Relaxed structures: P63mc AlN(10-10) on F-43m GaN(100)

4 cells of AlN(10-10) on 6 of GaN(100), with [1-210] along [01-1]; the film is strained by +2.5% and −4.1% in the plane and +0.5% along its normal. The learned potential PET-MAD placed the film on the substrate, for up to three pairs of terminations. DFT then relaxed up to 6 Å on each side of the interface, with the rest of the substrate held and the rest of the film rigid, and the same atoms of each slab alone.

The interface (56 Al, 54 Ga and 110 N atoms), relaxed in r2SCAN+rVV10:
220
Lattice="0 6.359 0 -9.5386 -3.1795 0 0 0 51.2" pbc="T T F"
Ga -7.947 -1.59 6.729
Ga -4.768 1.589 6.729
Ga -1.588 4.769 6.729
N -6.281 -1.588 7.297
N -9.461 1.591 7.297
N -6.438 1.592 7.291
N -3.102 1.591 7.297
N -0.079 1.592 7.291
N -3.258 4.771 7.291
Ga -9.537 0.001 8.424
Ga -6.36 0.003 8.424
Ga -3.178 0 8.424
Ga -0.001 0.003 8.424
Ga -6.358 3.18 8.424
Ga -3.18 3.183 8.424
N -7.949 0.005 9.553
N -4.769 -0.003 9.552
N -1.59 0.005 9.553
N -7.949 3.177 9.552
N -4.769 3.185 9.553
N -1.589 3.177 9.552
Ga -7.948 -1.589 10.673
Ga -4.769 -1.589 10.674
Ga -7.948 1.591 10.674
Ga -4.769 1.591 10.673
Ga -1.589 1.591 10.674
Ga -1.589 4.771 10.673
N -6.359 -1.59 11.793
N -6.359 1.59 11.793
N -3.179 1.59 11.793
N 0 1.59 11.793
N -3.179 4.769 11.793
N 0 4.769 11.793
Ga -6.359 0 12.917
Ga -3.179 0 12.917
Ga 0 0 12.917
Ga -6.359 3.179 12.917
Ga -3.179 3.18 12.917
Ga 0 3.179 12.917
N -7.949 0 14.041
N -4.769 0 14.041
N -1.59 0 14.041
N -7.949 3.179 14.041
N -4.769 3.18 14.041
N -1.59 3.179 14.041
Ga -7.949 -1.59 15.165
Ga -4.769 -1.59 15.165
Ga -7.949 1.59 15.165
Ga -4.769 1.59 15.165
Ga -1.59 1.59 15.165
Ga -1.59 4.769 15.165
N -6.359 -1.59 16.289
N -6.359 1.59 16.289
N -3.179 1.59 16.289
N 0 1.59 16.289
N -3.179 4.769 16.289
N 0 4.769 16.289
Ga -6.359 0 17.413
Ga -3.179 0 17.413
Ga 0 0 17.413
Ga -6.359 3.179 17.413
Ga -3.179 3.18 17.413
Ga 0 3.179 17.413
N -7.949 0 18.537
N -4.769 0 18.537
N -1.59 0 18.537
N -7.949 3.179 18.537
N -4.769 3.18 18.537
N -1.59 3.179 18.537
Ga -7.949 -1.59 19.662
Ga -4.769 -1.59 19.662
Ga -7.949 1.59 19.662
Ga -4.769 1.59 19.662
Ga -1.59 1.59 19.662
Ga -1.59 4.769 19.662
N -6.368 -1.589 20.778
N -6.368 1.587 20.778
N -3.157 1.584 20.779
N -0.016 1.583 20.781
N -3.157 4.773 20.779
N -0.016 4.774 20.78
Ga -6.383 -0.001 21.901
Ga -3.102 -0.001 21.911
Ga -0.063 -0.001 21.918
Ga -6.397 3.178 21.894
Ga -3.116 3.179 21.888
Ga -0.03 3.179 21.889
N -4.731 -0.002 22.932
N -4.745 3.177 22.911
N -7.995 -0.002 22.999
N -8.011 3.178 22.995
N -1.567 3.179 23.087
N -1.587 -0.001 23.169
Ga -4.666 1.597 23.981
Ga -4.666 4.757 23.982
Ga -8.151 -1.602 24.113
Ga -8.151 1.597 24.113
Ga -1.488 1.664 24.335
Ga -1.488 4.693 24.335
N -6.344 -1.602 24.938
N -6.344 1.594 24.938
N -3.285 1.695 25.308
N -3.285 4.66 25.309
N -9.459 -1.565 25.523
N -9.458 1.561 25.523
Ga -6.537 -0.004 25.834
Ga -6.41 3.176 25.913
Ga -2.898 -0.002 26.06
Al -3.504 3.176 26.78
Al -0.073 3.17 27.014
Al -9.378 3.17 27.076
N -1.718 -0.008 27.468
N -7.096 3.171 27.525
N -1.85 3.171 27.486
N -6.578 -0.009 27.653
Al -4.778 -0.011 28.021
N -4.059 1.623 28.249
N -4.059 4.714 28.248
N -9.129 -1.53 28.285
N -9.129 1.511 28.285
Al -7.299 -1.604 28.41
Al -7.298 1.585 28.41
Al -2.095 1.575 28.386
Al -2.092 4.767 28.386
Al -9.478 -1.585 30.128
N -6.56 -1.609 30.134
Al -9.478 1.565 30.129
N -6.56 1.589 30.134
Al -4.663 1.654 30.094
Al -4.662 4.684 30.094
N -1.806 1.575 30.219
N -1.806 4.765 30.219
N -8.937 -0.01 31.035
Al -7.058 -0.01 31.036
N -4.216 -0.01 30.965
N -8.951 3.17 31.014
Al -7.084 3.17 31.037
N -4.174 3.169 31.04
Al -2.327 -0.01 31.051
Al -2.297 3.17 31.054
Al -9.461 -0.01 32.841
N -6.57 -0.01 32.846
Al -4.691 -0.01 32.841
N -1.8 -0.01 32.846
Al -9.461 3.17 32.841
N -6.57 3.169 32.846
Al -4.691 3.17 32.841
N -1.8 3.169 32.846
N -8.955 -1.6 33.727
Al -7.077 -1.6 33.733
N -8.955 1.58 33.727
Al -7.077 1.58 33.733
N -4.186 1.58 33.727
Al -2.307 1.58 33.733
N -4.186 4.76 33.727
Al -2.307 4.759 33.733
Al -9.461 -1.6 35.541
N -6.57 -1.6 35.546
Al -9.461 1.58 35.541
N -6.57 1.58 35.546
Al -4.691 1.58 35.541
N -1.8 1.58 35.546
Al -4.691 4.759 35.541
N -1.8 4.759 35.546
N -8.955 -0.01 36.427
Al -7.077 -0.01 36.432
N -4.186 -0.01 36.427
Al -2.307 -0.01 36.432
N -8.955 3.17 36.427
Al -7.077 3.17 36.432
N -4.186 3.17 36.427
Al -2.307 3.17 36.432
Al -9.461 -0.01 38.24
N -6.57 -0.01 38.245
Al -4.691 -0.01 38.24
N -1.8 -0.01 38.245
Al -9.461 3.17 38.24
N -6.57 3.169 38.245
Al -4.691 3.17 38.24
N -1.8 3.169 38.245
N -8.955 -1.6 39.127
Al -7.077 -1.6 39.132
N -8.955 1.58 39.127
Al -7.077 1.58 39.132
N -4.186 1.58 39.127
Al -2.307 1.58 39.132
N -4.186 4.76 39.127
Al -2.307 4.759 39.132
Al -9.45 -1.6 40.946
N -6.564 -1.601 40.945
Al -9.45 1.579 40.946
N -6.564 1.579 40.945
Al -4.68 1.579 40.946
N -1.794 1.579 40.945
Al -4.68 4.759 40.946
N -1.794 4.758 40.945
N -8.956 -0.01 41.823
Al -7.085 -0.011 41.788
N -4.186 -0.01 41.823
Al -2.316 -0.011 41.788
N -8.956 3.169 41.823
Al -7.085 3.169 41.788
N -4.186 3.169 41.823
Al -2.316 3.169 41.788
N -6.548 -0.011 43.639
N -1.779 -0.011 43.639
N -6.548 3.168 43.639
N -1.779 3.168 43.639
Al -9.439 -0.011 43.708
Al -4.67 -0.01 43.708
Al -9.439 3.169 43.708
Al -4.67 3.169 43.708
Al -7.185 -1.601 44.29
Al -7.185 1.579 44.29
Al -2.416 1.579 44.29
Al -2.416 4.758 44.29
N -8.943 -1.601 44.489
N -8.943 1.579 44.489
N -4.174 1.579 44.489
N -4.174 4.758 44.489

The strained slab of P63mc AlN(10-10) alone (56 Al and 56 N atoms), relaxed in r2SCAN+rVV10:
112
Lattice="0 6.359 0 -9.5386 -3.1795 0 0 0 30.24" pbc="T T F"
N -6.56 -0.011 6.617
N -1.791 -0.011 6.617
N -6.56 3.168 6.617
N -1.791 3.168 6.617
Al -4.803 -0.011 6.813
Al -0.034 -0.011 6.813
Al -4.803 3.168 6.813
Al -0.034 3.168 6.813
Al -7.059 -1.601 7.393
Al -7.059 1.579 7.393
Al -2.289 1.578 7.393
Al -2.289 4.758 7.393
N -8.935 -1.601 7.471
N -8.935 1.579 7.471
N -4.165 1.579 7.471
N -4.165 4.758 7.471
Al -9.475 -1.601 9.313
N -6.574 -1.601 9.281
Al -9.475 1.578 9.313
N -6.574 1.579 9.281
Al -4.706 1.578 9.313
N -1.805 1.579 9.281
Al -4.706 4.758 9.313
N -1.805 4.758 9.281
N -8.954 -0.011 10.162
Al -7.071 -0.011 10.153
N -4.185 -0.011 10.162
Al -2.302 -0.011 10.153
N -8.954 3.168 10.162
Al -7.071 3.168 10.153
N -4.185 3.168 10.162
Al -2.302 3.168 10.153
Al -9.466 -0.011 11.975
N -6.575 -0.011 11.98
Al -4.697 -0.011 11.975
N -1.806 -0.011 11.98
Al -9.466 3.168 11.975
N -6.575 3.168 11.98
Al -4.697 3.169 11.975
N -1.806 3.168 11.98
N -8.96 -1.601 12.861
Al -7.082 -1.601 12.866
N -8.96 1.579 12.861
Al -7.082 1.579 12.866
N -4.191 1.579 12.861
Al -2.313 1.579 12.866
N -4.191 4.758 12.861
Al -2.313 4.758 12.866
Al -9.466 -1.601 14.674
N -6.575 -1.601 14.68
Al -9.466 1.579 14.674
N -6.575 1.579 14.68
Al -4.697 1.579 14.674
N -1.806 1.579 14.68
Al -4.697 4.758 14.674
N -1.806 4.758 14.68
N -8.96 -0.011 15.561
Al -7.082 -0.011 15.566
N -4.191 -0.011 15.561
Al -2.313 -0.011 15.566
N -8.96 3.169 15.561
Al -7.082 3.168 15.566
N -4.191 3.169 15.561
Al -2.313 3.169 15.566
Al -9.466 -0.011 17.374
N -6.575 -0.011 17.379
Al -4.697 -0.011 17.374
N -1.806 -0.011 17.379
Al -9.466 3.168 17.374
N -6.575 3.168 17.379
Al -4.697 3.169 17.374
N -1.806 3.168 17.379
N -8.96 -1.601 18.26
Al -7.082 -1.601 18.266
N -8.96 1.579 18.26
Al -7.082 1.579 18.266
N -4.191 1.579 18.26
Al -2.313 1.579 18.266
N -4.191 4.758 18.26
Al -2.313 4.758 18.266
Al -9.455 -1.601 20.08
N -6.569 -1.602 20.079
Al -9.455 1.578 20.08
N -6.569 1.578 20.079
Al -4.686 1.578 20.08
N -1.8 1.578 20.079
Al -4.686 4.758 20.08
N -1.8 4.757 20.079
Al -7.091 -0.012 20.922
Al -2.321 -0.012 20.922
Al -7.091 3.168 20.922
Al -2.321 3.168 20.922
N -8.961 -0.011 20.956
N -4.192 -0.011 20.956
N -8.961 3.168 20.956
N -4.192 3.168 20.956
Al -9.444 -0.012 22.842
N -6.554 -0.013 22.773
Al -4.675 -0.012 22.842
N -1.784 -0.013 22.773
Al -9.444 3.168 22.842
N -6.554 3.167 22.773
Al -4.675 3.168 22.842
N -1.784 3.167 22.773
Al -7.191 -1.602 23.423
Al -7.191 1.577 23.423
Al -2.421 1.578 23.423
Al -2.421 4.757 23.423
N -8.948 -1.602 23.623
N -8.948 1.578 23.623
N -4.179 1.578 23.623
N -4.179 4.757 23.623
